Relaxed structures: Cu4Al with Sb on 1 of 4 Al sites

The cell and atoms relaxed within their starting symmetry. The learned potential PET-MAD chose the sites of any additives.

The crystal (Al3Cu16Sb), relaxed in r2SCAN:
{"group": "R3", "cell": {"a": 8.95, "c": 10.949}, "sites": [["Al", "9b", 0.1274, 0.7529, 0.3132], ["Cu", "3a", 0, 0, 0.6916], ["Cu", "9b", 0.0116, 0.4259, 0.3793], ["Cu", "9b", 0.0293, 0.5729, 0.7707], ["Cu", "9b", 0.0575, 0.1894, 0.4912], ["Cu", "9b", 0.1543, 0.6715, 0.5345], ["Cu", "9b", 0.1951, 0.4701, 0.929], ["Sb", "3a", 0, 0, 0.0545]]}
